Relaxed structures: amorphous SiO2/HfO2 with an oxide layer of 75% Cs and 25% Ca

Each slab has the added oxide between SiO2 below and HfO2 above. Learned potentials melted, quenched and relaxed it. DFT then relaxed only its middle, for up to 12 steps.

A slab (Ca2Cs6Hf24O101Si24), relaxed in r2SCAN:
157
Lattice="10.5 0 0 0 10.5 0 0 0 30" pbc="T T F"
O 6.418 1.572 5.298
O 6.151 4.342 5.324
O 4.098 6.416 5.299
O 1.29 6.825 5.343
O 9.166 7.465 5.443
O 8.534 3.008 5.471
O 7.341 9.453 5.604
O 0.769 2.7 5.87
Si 6.956 3.012 5.867
O 10.021 4.987 5.932
Si 5.498 5.743 5.931
O 6.619 6.899 5.875
O 4.811 10.078 5.863
Si 2.75 7.057 6.038
Si 6.309 0.128 6.057
Si 10.364 6.546 6.073
Si 7.791 7.989 6.157
O 2.642 0.963 6.328
Si 9.867 3.431 6.278
O 2.774 8.665 6.269
Si 3.431 10.082 6.691
Si 2.055 2.389 6.826
O 3.116 3.634 6.846
O 5.06 5.32 7.437
O 2.64 6.227 7.432
O 6.863 2.955 7.5
O 6.517 0.387 7.642
O 10.346 6.828 7.684
Si 3.524 4.917 7.79
O 8.091 8.083 7.765
O 9.66 3.035 7.853
O 3.594 10.123 8.298
O 1.585 2.335 8.384
Si 6.589 1.735 8.527
Si 9.029 7.041 8.604
O 8.13 5.674 8.778
Si 0.189 2.779 9.049
O 5.188 2.08 9.255
O 3.442 4.71 9.396
O 7.629 1.367 9.703
O 0.215 4.178 9.884
Si 3.498 9.783 9.885
O 10.237 1.598 10.031
O 9.536 7.495 10.067
O 5.96 4.586 10.184
Si 7.264 5.532 10.152
O 4.696 8.73 10.187
O 2.047 9.35 10.434
O 6.691 7.011 10.452
Si 4.415 4.648 10.691
O 3.699 0.647 10.76
Si 4.742 1.834 10.79
Si 7.345 0.634 11.125
Si 5.974 8.303 11.104
O 7.005 9.567 11.079
O 8.31 4.75 11.169
Si 9.927 4.478 11.268
O 4.126 3.195 11.414
Si 10.095 1.53 11.64
O 6.023 1.403 11.718
Si 9.805 7.362 11.694
O 4.148 5.769 11.811
O 0.03 5.815 11.953
Si 1.548 9.613 12.006
O 8.629 0.936 12.055
O 0.39 8.46 12.15
O 0.748 0.583 12.185
O 10.156 3.104 12.15
O 8.517 7.381 12.578
O 5.453 7.935 12.591
O 2.625 9.552 13.135
Si 4.807 6.516 13.167
O 5.957 5.596 13.829
Cs 1.922 4.213 13.864
Ca 8.201 5.736 14.028
Cs 6.215 2.734 14.325
O 3.736 6.771 14.324
O 8.837 3.705 15
Cs 1.067 8.012 15.11
Cs 4.434 9.689 15.189
O 8.969 7.003 15.655
Ca 4.953 6.001 16.088
Cs 8.362 10.22 16.439
O 0.664 3.456 16.525
O 4.047 3.944 16.655
Hf 9.03 3.48 16.865
O 7.137 4.997 16.851
O 7.212 2.458 17.096
O 6.369 7.608 17.061
O 1.707 6.017 17.163
Hf 8.164 6.662 17.316
Hf 2.18 4.022 17.521
Hf 5.837 3.626 17.974
O 9.717 1.799 18.118
O 9.493 5.171 18.286
O 9.767 8 18.3
O 4.764 2.019 18.546
O 4.148 8.836 18.54
O 4.807 5.665 18.602
Hf 0.718 6.525 18.791
O 1.952 2.445 18.924
Hf 5.744 7.727 18.98
O 7.169 9.134 19.311
O 1.826 4.874 19.419
O 7.039 4.005 19.567
O 7.585 6.711 19.554
Hf 0.221 1.648 19.723
O 2.125 7.354 19.914
O 1.972 0.219 20.002
Cs 7.187 1.236 19.972
Hf 3.548 1.758 20.035
Hf 8.873 8.558 20.077
Hf 8.562 4.994 20.19
Hf 3.551 5.508 20.187
Hf 3.114 9.1 20.205
O 9.809 10.374 20.507
O 9.903 3.383 20.602
O 4.246 3.62 20.646
O 9.92 6.805 20.646
O 4.529 0.048 20.703
O 4.646 7.207 20.708
O 3.344 1.763 22.304
O 8.594 1.763 22.307
O 3.344 5.265 22.304
O 8.594 5.264 22.306
O 3.345 8.763 22.303
O 8.595 8.761 22.306
O 0.622 1.76 22.506
O 5.873 1.762 22.502
O 0.622 5.26 22.504
O 5.873 5.261 22.501
O 0.623 8.761 22.503
O 5.873 8.763 22.5
Hf 4.762 0.013 22.788
Hf 10.012 0.009 22.791
Hf 4.761 3.513 22.787
Hf 10.01 3.51 22.792
Hf 4.76 7.012 22.786
Hf 10.01 7.01 22.791
Hf 2.098 1.76 23.891
Hf 7.347 1.761 23.891
Hf 2.098 5.259 23.891
Hf 7.347 5.261 23.891
Hf 2.099 8.759 23.89
Hf 7.346 8.761 23.89
O 0.953 0.009 24.316
O 3.395 0.012 24.26
O 6.202 0.013 24.313
O 8.644 0.011 24.264
O 0.952 3.51 24.319
O 3.393 3.512 24.259
O 6.202 3.513 24.315
O 8.643 3.513 24.265
O 0.954 7.01 24.316
O 3.394 7.012 24.262
O 6.202 7.013 24.313
O 8.643 7.012 24.266

A slab (Ca2Cs6Hf24O101Si24), relaxed in r2SCAN:
157
Lattice="10.5 0 0 0 10.5 0 0 0 30" pbc="T T F"
O 2.559 4.74 5.292
O 4.433 6.752 5.306
O 5.259 4.156 5.362
O 10.474 4.151 5.629
Si 4.066 5.213 5.74
O 2.59 8.597 5.739
O 5.955 1.586 5.846
O 5.133 9.379 5.802
O 7.864 3.404 6.04
O 10.284 9.016 6.017
Si 4.122 8.143 6.145
Si 6.244 3.152 6.226
Si 1.242 4.993 6.244
O 0.971 6.608 6.275
O 7.634 10.082 6.303
Si 1.165 8.214 6.446
Si 6.064 0.06 6.46
Si 9.262 3.897 6.704
Si 8.955 9.348 6.942
O 3.843 5.244 7.339
O 9.126 5.378 7.346
O 8.441 7.936 7.516
O 4.256 7.725 7.743
O 5.896 3.523 7.772
O 1.379 4.453 7.795
O 9.848 2.943 7.918
O 5.434 0.229 7.96
O 1.408 8.662 7.979
O 6.817 6.023 8.12
Si 8.358 6.497 8.196
O 9.446 10.3 8.156
Si 3.867 6.323 8.533
Si 6.134 4.733 8.833
Si 0.545 3.571 8.893
O 2.634 6.89 9.39
Si 2.245 8.513 9.383
O 3.429 9.598 9.374
O 4.829 5.474 9.532
Si 4.902 10.305 9.457
O 1.624 2.642 9.648
O 8.818 6.496 9.705
Si 9.659 10.324 9.723
O 0.674 0.331 9.973
O 7 4.145 10.059
O 10.435 4.49 10.07
O 4.676 1.235 10.209
O 9.544 8.837 10.322
O 5.82 9.37 10.435
O 8.684 0.82 10.523
Si 1.278 1.558 10.818
Si 9.601 5.65 10.807
O 1.549 8.597 10.862
Si 0.063 8.285 11.454
O 0.08 6.664 11.575
O 2.526 1.106 11.711
O 0.081 2.188 11.727
Si 7.33 4.125 11.657
Si 4.17 1.277 11.756
Si 9.05 1.61 11.905
O 8.581 5.124 11.911
Cs 2.796 5.424 11.875
O 7.891 2.684 12.063
Si 5.816 9.215 12.127
O 4.341 2.723 12.406
O 4.909 0.078 12.554
O 6.129 4.524 12.604
O 7.383 9.389 12.624
O 5.188 7.933 12.789
O 10.075 8.875 12.861
O 9.104 0.736 13.236
Si 8.732 9.657 13.519
Si 5.111 3.63 13.574
O 4.099 4.704 14.164
O 5.806 2.607 14.572
Ca 5.196 6.69 14.823
O 8.649 9.447 15.07
Cs 2.527 1.048 15.269
O 6.463 5.173 15.774
Cs 9.191 4.963 15.925
Cs 5.834 10.265 15.996
Cs 2.264 4.811 16.327
Hf 6.034 3.448 16.485
O 4.257 7.828 16.532
Ca 9.13 0.609 16.661
O 0.457 1.97 16.755
O 7.711 2.423 16.917
O 4.169 2.801 16.962
Cs 0.776 8.099 17.332
O 8.948 9.263 18.305
O 6.054 3.769 18.547
O 2.798 6.423 18.523
O 9.115 6.44 18.502
Hf 4.44 7.632 18.483
O 6.093 9.022 18.527
O 2.51 1.065 18.604
O 6.074 6.462 18.627
O 5.901 1.264 18.747
Hf 0.694 2.27 18.684
O 9.37 1.214 18.777
O 9.738 3.718 18.919
Hf 4.117 2.467 18.976
O 2.152 3.67 19.008
Hf 7.701 7.829 19.019
Hf 7.734 2.513 19.081
O 3.923 9.196 19.753
O 0.729 9.277 19.95
Hf 9.381 5.3 20.11
Hf 9.438 10.225 20.136
Hf 5.904 10.321 20.138
Hf 5.975 5.127 20.177
Hf 2.611 5.316 20.151
Hf 2.36 10.362 20.239
O 4.268 3.968 20.328
O 7.703 3.996 20.436
O 7.634 1.179 20.638
O 0.715 1.294 20.619
O 0.728 6.026 20.599
O 4.31 6.495 20.641
O 7.694 9.154 20.561
O 4.192 1.141 20.668
O 7.697 6.506 20.674
O 2.461 0.021 22.306
O 5.959 0.022 22.306
O 9.463 0.022 22.307
O 2.459 5.272 22.305
O 5.961 5.273 22.305
O 9.462 5.272 22.304
O 2.461 2.547 22.499
O 5.961 2.548 22.501
O 9.458 2.548 22.498
O 2.46 7.799 22.497
O 5.96 7.799 22.5
O 9.46 7.798 22.498
Hf 0.709 1.432 22.788
Hf 4.21 1.432 22.789
Hf 7.709 1.433 22.79
Hf 0.709 6.683 22.787
Hf 4.21 6.684 22.787
Hf 7.71 6.684 22.788
Hf 2.461 4.018 23.888
Hf 5.961 4.019 23.888
Hf 9.46 4.019 23.888
Hf 2.46 9.268 23.889
Hf 5.961 9.269 23.89
Hf 9.461 9.268 23.89
O 0.711 0.063 24.264
O 4.21 0.062 24.265
O 7.71 0.061 24.264
O 0.709 2.872 24.311
O 4.21 2.872 24.314
O 7.71 2.871 24.317
O 0.709 5.313 24.261
O 4.209 5.313 24.261
O 7.712 5.312 24.261
O 0.711 8.12 24.313
O 4.209 8.121 24.313
O 7.711 8.12 24.315

A slab (Ca2Cs6Hf24O101Si24), relaxed in r2SCAN:
157
Lattice="10.5 0 0 0 10.5 0 0 0 30" pbc="T T F"
O 8.712 0.802 5.239
O 3.571 0.845 5.407
O 0.924 1.578 5.354
O 3.072 6.178 5.395
O 9.361 3.34 5.481
O 2.744 3.464 5.495
O 6.132 10.405 5.638
O 8.337 8.736 5.681
Si 9.87 1.815 5.819
O 0.664 5.128 5.803
Si 2.43 1.911 5.923
O 8.807 6.131 5.891
O 4.128 8.732 5.865
Si 2.249 4.91 6.044
Si 7.721 10.218 5.983
Si 9.651 4.77 6.225
Si 4.583 10.281 6.164
Si 3.612 7.319 6.451
Si 8.448 7.494 6.721
O 4.711 6.505 7.33
O 9.931 1.533 7.423
O 7.008 7.413 7.415
O 2.352 7.602 7.461
O 2.51 1.845 7.55
O 7.852 10.403 7.595
O 2.392 4.998 7.668
O 4.439 0.126 7.767
O 9.295 4.494 7.798
O 9.434 7.773 7.999
O 7.606 2.42 8.091
O 6.715 4.896 8.179
Si 6.062 6.389 8.19
Si 8.604 1.15 8.276
Si 2.115 6.365 8.5
Si 3.667 1.329 8.569
Si 7.96 3.932 8.55
O 4.771 2.489 8.945
O 0.696 6.551 9.248
Si 10.078 7.7 9.445
O 3.172 6.463 9.721
O 3.119 0.503 9.848
O 9.035 0.828 9.768
O 5.883 6.719 9.763
O 0.129 9.169 9.858
O 8.368 4.008 10.123
Cs 6.217 9.69 10.428
O 8.934 7.24 10.502
Si 4.82 2.738 10.644
Si 10.143 0.02 10.651
O 5.328 4.294 10.823
O 0.879 0.991 10.985
Si 5.673 5.823 11.123
Si 2.489 1.105 11.236
O 3.217 2.584 11.248
O 0.341 3.715 11.306
Si 2.983 6.849 11.283
O 5.706 1.688 11.369
Si 9.186 3.727 11.509
O 2.751 8.411 11.545
O 1.665 6.089 11.81
O 9.257 10.094 11.913
O 7.024 6.136 12.003
O 4.415 6.433 11.963
Si 8.554 6.707 11.989
O 9.52 5.389 12.241
Si 0.759 4.877 12.381
O 2.745 0.217 12.587
O 8.57 2.853 12.608
Si 2.346 9.14 12.987
O 8.772 7.861 13.072
O 0.712 8.924 13.153
Si 9.621 9.286 13.297
O 1.198 4.587 13.84
Cs 6.768 1.231 14.007
O 3.018 8.43 14.231
O 9.129 10.106 14.522
Ca 1.222 6.763 15.05
Cs 3.398 3.187 15.217
O 9.608 6.083 15.351
Cs 5.708 7.06 15.41
Cs 9.671 3.288 15.643
O 0.13 8.326 16.464
O 2.255 5.514 16.643
Ca 9.435 10.224 16.735
O 7.716 1.376 16.967
O 2.124 1.577 17.026
Hf 9.274 6.979 16.968
O 7.819 8.498 17.2
Cs 2.713 9.114 17.277
O 7.793 5.515 17.496
Hf 1.774 5.181 18.448
O 0.072 6.391 18.515
O 0.373 0.165 18.68
Hf 6.947 1.609 18.658
O 5.678 3.353 18.686
O 0.366 3.486 18.66
O 5.652 10.365 18.684
Hf 1.648 1.844 18.799
O 6.015 6.982 18.98
Hf 7.042 8.816 19.005
O 2.88 3.603 19.169
Hf 7.028 4.973 19.151
O 3.067 6.264 19.433
O 8.108 3.101 19.467
O 8.106 0.177 19.554
O 8.774 8.319 19.866
O 3.241 1.337 20.058
O 3.478 8.774 20.145
Hf 4.463 3.223 20.301
Hf 9.916 10.243 20.32
Hf 9.806 3.593 20.372
O 8.575 5.412 20.384
Hf 10.059 6.89 20.403
Hf 4.524 7.078 20.375
Hf 4.534 10.369 20.422
O 0.221 1.708 20.813
O 5.75 1.67 20.833
O 5.498 5.057 20.78
O 0.64 5.138 20.87
O 0.561 8.635 20.91
O 5.951 8.749 20.895
O 4.577 3.401 22.508
O 9.832 3.42 22.507
O 4.583 6.891 22.514
O 9.835 6.919 22.506
O 4.576 10.414 22.517
O 9.829 10.408 22.515
O 1.854 3.413 22.709
O 7.106 3.41 22.695
O 1.862 6.913 22.706
O 7.108 6.907 22.697
O 1.855 10.41 22.722
O 7.101 10.412 22.711
Hf 0.743 1.663 23
Hf 5.985 1.662 22.997
Hf 0.742 5.165 22.993
Hf 5.986 5.157 22.992
Hf 0.742 8.66 23.005
Hf 5.994 8.656 22.995
Hf 3.326 3.409 24.096
Hf 8.57 3.415 24.088
Hf 3.325 6.905 24.099
Hf 8.576 6.91 24.088
Hf 3.327 10.409 24.105
Hf 8.573 10.412 24.096
O 2.175 1.663 24.53
O 4.616 1.662 24.474
O 7.423 1.668 24.521
O 9.862 1.669 24.462
O 4.616 5.148 24.468
O 2.173 5.163 24.526
O 7.421 5.161 24.517
O 9.863 5.169 24.459
O 2.177 8.655 24.535
O 4.618 8.652 24.462
O 7.427 8.658 24.519
O 9.866 8.661 24.471

A slab (Ca2Cs6Hf24O101Si24), relaxed in r2SCAN:
157
Lattice="10.5 0 0 0 10.5 0 0 0 30" pbc="T T F"
O 4.519 5.859 5.202
O 6.736 7.377 5.341
O 4.384 8.617 5.304
O 4.951 3.143 5.537
O 5.227 0.574 5.739
O 8.844 5.83 5.679
Si 5.155 7.275 5.725
O 8.979 3.137 5.878
O 2.621 10.382 5.991
O 0.638 4.596 6.136
Si 4.517 4.554 6.193
Si 4.161 9.939 6.21
Si 8.043 7.101 6.276
O 9.036 8.365 6.338
O 8.569 0.456 6.385
O 1.422 2.11 6.446
Si 9.541 4.578 6.395
Si 5.426 1.963 6.554
Si 8.461 1.982 6.9
O 3.075 4.313 6.886
Si 1.598 0.597 7.027
Si 1.624 3.633 7
O 6.899 2.22 7.119
Si 9.264 9.726 7.174
O 0.322 10.137 7.219
O 5.689 4.797 7.3
O 5.017 7.252 7.351
O 7.51 6.721 7.774
O 4.37 9.854 7.85
O 4.508 1.939 7.908
O 9.303 4.631 8.028
Si 6.006 6.187 8.072
O 9.339 2.092 8.281
O 2.257 0.732 8.505
O 1.1 3.578 8.553
O 8.564 9.489 8.642
Si 3.866 0.668 8.691
Si 10.008 3.449 8.914
O 5.904 6.494 9.675
O 3.311 4.43 10.138
Si 8.654 8.682 10.051
O 4.183 0.772 10.262
O 8.912 7.085 10.337
O 9.73 3.286 10.446
O 0.527 5.593 10.426
O 2.657 6.881 10.497
O 7.107 8.932 10.547
Si 2.098 5.399 10.724
Si 5.958 7.747 10.745
O 4.547 8.556 10.705
O 9.837 9.456 10.84
Si 9.886 6.271 11.391
Si 3.227 8.014 11.487
O 1.994 9.057 11.636
Ca 6.53 0.98 11.678
Si 3.8 4.158 11.715
Si 3.679 1.13 11.834
O 4.289 2.662 11.952
Si 9.243 3.319 11.993
Si 0.407 9.065 12.02
O 2.094 1.258 12.055
O 7.824 2.641 12.18
O 2.322 4.742 12.242
O 6.248 7.223 12.235
O 9.299 5.011 12.257
O 4.925 5.077 12.36
O 0.006 7.475 12.361
O 4.684 0.291 12.723
O 10.377 2.494 12.837
O 3.71 7.392 12.902
O 0.209 10.256 13.092
Si 5.107 6.496 13.188
Si 0.934 1.279 13.251
O 1.485 1.483 14.696
O 5.45 6.341 14.686
Cs 0.826 4.851 14.983
Cs 4.559 10.119 15.724
Cs 5.529 3.6 15.814
Cs 7.972 6.951 16.23
Cs 8.573 1.273 16.255
Cs 3.354 6.723 16.715
Ca 1.61 2.089 16.921
O 6.836 9.45 16.913
O 10.335 3.459 17.009
O 3.146 3.722 16.962
O 1.542 0.124 18.632
O 1.491 5.314 18.649
O 4.82 0.088 18.698
O 8.727 0.069 18.735
O 5.171 5.326 18.653
O 8.401 5.296 18.683
O 5.145 2.819 18.823
O 8.354 2.775 18.838
O 1.551 8.102 18.81
O 4.881 8.088 18.761
O 8.652 8.069 18.783
Hf 10.231 4.046 18.926
Hf 6.771 9.378 18.854
O 1.557 2.818 18.973
Hf 3.301 4.048 18.976
Hf 6.775 4.105 19.317
Hf 3.25 9.387 19.297
Hf 10.309 9.351 19.255
O 6.769 0.333 20.34
Hf 5.019 1.438 20.307
Hf 8.536 1.419 20.324
Hf 1.504 6.608 20.26
Hf 5.053 6.709 20.28
Hf 8.518 6.686 20.287
Hf 1.522 1.448 20.404
O 3.302 5.582 20.396
O 10.241 5.56 20.451
O 6.767 8.061 20.645
O 3.234 0.282 20.696
O 10.338 0.255 20.669
O 3.332 2.812 20.746
O 10.23 2.797 20.717
O 6.774 5.541 20.694
O 3.287 8.061 20.808
O 10.289 8.055 20.791
O 6.761 2.79 20.865
O 1.531 6.908 22.439
O 5.024 6.903 22.443
O 8.523 6.904 22.44
O 5.027 1.649 22.465
O 8.521 1.649 22.465
O 1.535 1.652 22.463
O 1.531 4.178 22.649
O 1.533 9.435 22.637
O 5.036 9.433 22.64
O 8.531 9.433 22.638
O 5.027 4.176 22.659
O 8.527 4.175 22.654
Hf 10.28 3.063 22.946
Hf 3.283 8.316 22.919
Hf 6.781 8.315 22.921
Hf 10.282 8.318 22.917
Hf 3.278 3.06 22.951
Hf 6.776 3.062 22.952
Hf 1.534 0.394 24.041
Hf 5.034 0.394 24.044
Hf 8.532 0.394 24.043
Hf 1.53 5.656 24.028
Hf 5.027 5.656 24.035
Hf 8.528 5.656 24.03
O 3.28 1.688 24.425
O 6.776 1.69 24.426
O 10.281 1.689 24.416
O 3.276 6.948 24.396
O 6.776 6.948 24.398
O 10.278 6.948 24.389
O 3.275 4.506 24.471
O 6.779 4.508 24.469
O 10.281 4.508 24.464
O 3.285 9.744 24.455
O 6.785 9.745 24.46
O 10.283 9.746 24.455

A slab (Ca2Cs6Hf24O101Si24), relaxed in r2SCAN:
157
Lattice="10.5 0 0 0 10.5 0 0 0 30" pbc="T T F"
O 7.79 6.24 5.33
O 10.41 6.859 5.32
O 4.939 6.402 5.382
O 6.233 4.165 5.555
O 9.533 4.225 5.66
O 2.525 7.428 5.705
O 0.733 9.463 5.691
O 2.498 0.951 5.87
Si 6.339 5.727 5.885
Si 9.263 5.832 5.913
O 10.414 1.648 5.976
O 7.831 2.153 5.952
Si 0.988 7.881 6.04
O 5.089 1.95 6.114
Si 1.001 0.464 6.318
Si 6.422 2.822 6.423
Si 9.294 2.764 6.386
Si 3.802 6.824 6.497
Si 3.625 1.691 6.782
O 2.949 3.075 7.268
O 3.467 5.588 7.53
O 6.349 5.993 7.492
O 9.305 6.053 7.537
O 4.55 7.909 7.462
O 0.857 7.606 7.643
O 0.977 0.293 7.924
O 1.061 4.887 7.88
O 3.947 0.714 8.015
O 9.174 3.035 8.009
O 6.599 3.22 8.009
O 7.126 8.416 7.967
Si 2.572 4.368 8.143
Si 5.906 7.375 8.197
Si 0.24 6.236 8.273
O 9.079 9.995 8.655
O 6.504 0.295 8.76
Si 7.905 3.385 8.987
Si 7.565 9.588 8.986
Si 0.097 10.32 9.196
Si 4.966 0.595 9.266
O 3.026 4.054 9.651
O 8.073 4.881 9.671
O 5.474 7.014 9.672
O 10.375 6.272 9.836
O 0.846 9.104 9.996
O 4.672 1.97 10.098
Ca 5.556 4.962 10.177
O 4.561 9.836 10.189
O 0.018 1.015 10.307
O 7.653 2.519 10.274
Si 8.938 5.95 10.539
O 7.864 7.138 10.586
O 7.581 9.559 10.654
Si 3.572 2.953 10.815
O 2.252 2.169 11.324
Si 1.411 8.896 11.525
Si 7.312 8.269 11.619
O 2.968 8.369 11.63
Si 4.415 9.156 11.643
Si 0.895 1.337 11.698
Ca 8.366 1.241 11.831
O 4.331 3.928 11.798
O 5.735 8.22 12.039
O 9.335 5.746 12.101
O 1.36 10.357 12.229
O 0.443 7.849 12.277
O 10.392 2.06 12.671
O 4.396 10.302 12.787
O 8.325 8.099 12.883
Si 9.671 7.111 13.046
Cs 1.569 4.72 13.216
O 6.977 0.338 13.253
Si 5.567 0.084 13.913
O 10.028 6.714 14.503
O 5.123 1.226 15.037
O 5.43 9.367 15.067
Cs 5.447 6.311 15.598
Cs 1.946 8.025 16.22
Cs 8.397 8.475 16.224
Si 5.17 0.045 16.283
Cs 2.57 2.694 16.348
Cs 7.78 2.712 16.311
O 3.321 5.474 16.893
O 6.588 0.17 17.03
O 3.733 10.466 16.973
O 1.597 1.381 18.748
O 8.721 1.4 18.739
O 1.465 6.659 18.723
O 5.335 6.66 18.689
O 8.625 6.65 18.748
O 5.106 1.415 18.832
O 1.551 4.147 18.81
O 5.251 4.16 18.798
O 8.616 4.162 18.799
Hf 3.398 5.442 18.831
O 1.573 9.397 18.825
O 8.711 9.428 18.849
O 5.164 9.401 18.954
Hf 3.407 0.164 19.129
Hf 6.866 0.208 19.145
Hf 10.407 0.228 19.293
Hf 6.906 5.466 19.29
Hf 10.375 5.469 19.254
Hf 1.677 2.805 20.331
Hf 5.1 2.807 20.325
Hf 8.643 2.779 20.333
O 3.394 6.917 20.337
Hf 1.645 8.012 20.314
Hf 5.141 7.995 20.336
Hf 8.636 8.059 20.356
O 6.913 1.682 20.548
O 3.357 1.63 20.572
O 10.398 1.666 20.67
O 3.392 4.154 20.711
O 6.918 6.891 20.693
O 10.36 6.897 20.662
O 6.913 4.173 20.832
O 10.367 4.182 20.808
O 3.352 9.402 20.786
O 6.948 9.423 20.79
O 10.388 9.422 20.831
O 1.644 3.016 22.474
O 5.142 3.015 22.474
O 8.643 3.015 22.475
O 1.641 8.266 22.475
O 5.143 8.266 22.477
O 8.643 8.266 22.477
O 1.644 0.291 22.67
O 5.145 0.29 22.67
O 8.642 0.29 22.675
O 1.646 5.541 22.667
O 5.142 5.54 22.671
O 8.643 5.539 22.674
Hf 3.394 4.426 22.959
Hf 6.892 4.427 22.959
Hf 10.394 4.427 22.958
Hf 3.393 9.678 22.959
Hf 6.893 9.677 22.964
Hf 10.393 9.676 22.962
Hf 1.645 1.763 24.057
Hf 5.144 1.761 24.058
Hf 8.643 1.762 24.059
Hf 1.645 7.011 24.057
Hf 5.143 7.011 24.06
Hf 8.644 7.011 24.06
O 3.393 3.055 24.43
O 6.889 3.054 24.43
O 10.394 3.053 24.428
O 3.389 8.305 24.429
O 6.893 8.304 24.435
O 10.393 8.301 24.432
O 3.395 0.615 24.484
O 6.892 0.614 24.488
O 10.394 0.614 24.484
O 3.394 5.864 24.486
O 6.892 5.865 24.484
O 10.396 5.862 24.483

A slab (Ca2Cs6Hf24O101Si24), relaxed in r2SCAN:
157
Lattice="10.5 0 0 0 10.5 0 0 0 30" pbc="T T F"
O 7.074 5.351 5.321
O 8.519 3.264 5.392
O 4.987 6.878 5.481
O 9.658 9.838 5.512
O 0.181 1.954 5.66
O 0.359 4.674 5.672
O 10.15 7.222 5.683
O 5.812 2.971 5.759
O 3.707 4.437 5.795
O 2.232 6.563 5.75
O 7.643 7.976 5.761
Si 7.146 3.866 5.989
Si 6.57 6.749 5.971
Si 9.993 3.36 6.083
Si 3.713 6.039 6.143
Si 9.18 8.419 6.188
Si 0.029 0.477 6.312
Si 0.732 6.16 6.252
O 3.584 1.677 6.404
Si 4.358 3.107 6.493
O 1.559 10.446 6.52
Si 2.772 0.63 7.362
O 7.267 3.893 7.614
O 6.54 6.491 7.559
O 9.819 3.483 7.695
O 3.912 6.239 7.747
O 9.779 0.637 7.756
O 9.44 8.628 7.807
O 0.684 6.24 7.882
O 3.672 9.899 7.964
O 4.418 3.445 8.063
O 2.139 1.494 8.59
Si 8.556 4.02 8.569
Si 5.299 6.483 8.571
Si 9.726 9.904 8.832
O 8.817 5.601 8.892
O 5.438 8.043 9.128
Si 10.386 6.06 9.271
Si 4.309 9.289 9.34
Si 4.533 3.909 9.585
O 0.643 10.112 9.601
O 5.436 5.301 9.656
O 8.433 9.807 9.728
O 8.31 3.117 9.862
Ca 7.827 7.87 9.875
Si 1.401 1.029 9.991
O 0.639 4.975 10.127
O 5.125 10.492 10.077
O 3.203 8.513 10.184
O 3.124 4.184 10.276
O 10.134 7.315 10.292
O 5.261 2.722 10.363
O 1.062 2.525 10.477
Si 1.631 3.952 10.858
Si 5.503 1.272 11.025
O 2.381 0.483 11.155
O 9.667 1.197 11.248
Si 8.437 2.167 11.216
O 7.047 1.262 11.433
Si 3.135 7.997 11.765
Si 10.484 7.558 11.963
O 3.902 6.695 12.102
O 1.511 8.133 12.105
O 4.57 1.202 12.373
O 8.385 3.277 12.437
O 1.628 4.176 12.448
O 9.422 8.608 12.516
Si 3.194 0.285 12.561
O 3.801 9.268 12.598
O 10.368 6.115 12.687
Ca 0.07 0.11 12.927
Cs 4.57 4.347 13.37
Si 0.76 5.047 13.581
O 2.227 0.574 13.756
Cs 6.911 9.93 13.877
Si 8.917 2.982 13.967
O 9.385 1.457 14.178
O 10.153 4.037 14.227
O 1.704 5.65 14.676
O 7.756 3.214 15.077
Cs 3.184 7.839 15.66
Cs 1.924 2.401 15.939
Cs 9.704 7.586 15.977
O 6.459 0.747 16.507
Hf 8.169 1.723 16.59
O 9.44 0.202 16.659
Cs 6.101 4.979 17.01
O 8.497 3.326 17.896
O 3.874 3.707 18.085
O 8.32 6.299 18.142
O 3.823 6.487 18.148
O 1.074 9.097 18.204
O 4.187 1.106 18.311
O 0.866 3.79 18.299
O 0.797 6.303 18.308
Hf 6.014 0.025 18.407
O 1.042 1.096 18.432
O 4.441 9.136 18.542
O 7.949 0.95 18.563
O 7.098 8.869 18.637
Hf 9.884 10.401 18.613
Hf 9.695 4.936 18.723
Hf 2.532 5.004 18.719
Hf 2.684 10.277 18.92
Hf 4.363 2.586 19.749
O 6.176 3.505 19.698
Hf 7.892 7.456 19.738
Hf 4.244 7.514 19.781
Hf 0.853 7.682 19.819
O 9.579 8.758 19.756
Hf 0.894 2.489 19.943
Hf 7.848 2.496 19.895
O 9.579 3.629 20.236
O 2.576 8.807 20.242
O 6.043 0.991 20.256
O 9.746 1.075 20.318
O 2.599 3.651 20.263
O 9.67 6.279 20.348
O 6.064 6.681 20.259
O 2.619 1.111 20.398
O 2.568 6.304 20.351
O 0.858 2.264 21.995
O 4.356 2.264 21.992
O 7.861 2.261 21.992
O 0.861 7.512 21.989
O 4.355 7.515 21.994
O 7.86 7.511 21.989
O 0.86 4.984 22.191
O 4.359 4.985 22.189
O 7.859 4.984 22.182
O 0.858 10.235 22.186
O 4.358 10.236 22.191
O 7.86 10.233 22.185
Hf 6.11 0.848 22.474
Hf 2.607 0.851 22.478
Hf 9.609 0.85 22.476
Hf 2.61 6.1 22.477
Hf 6.109 6.099 22.473
Hf 9.61 6.098 22.472
Hf 0.858 3.512 23.581
Hf 4.359 3.512 23.578
Hf 7.859 3.513 23.575
Hf 0.858 8.762 23.575
Hf 4.358 8.763 23.579
Hf 7.859 8.761 23.575
O 6.108 2.216 23.947
O 6.111 7.465 23.947
O 9.61 7.467 23.945
O 2.609 2.218 23.952
O 9.609 2.218 23.951
O 2.609 4.661 24.005
O 6.11 4.658 24
O 9.605 4.66 24.002
O 2.607 7.467 23.952
O 2.606 9.91 24.003
O 6.11 9.907 24.001
O 9.608 9.909 24.002
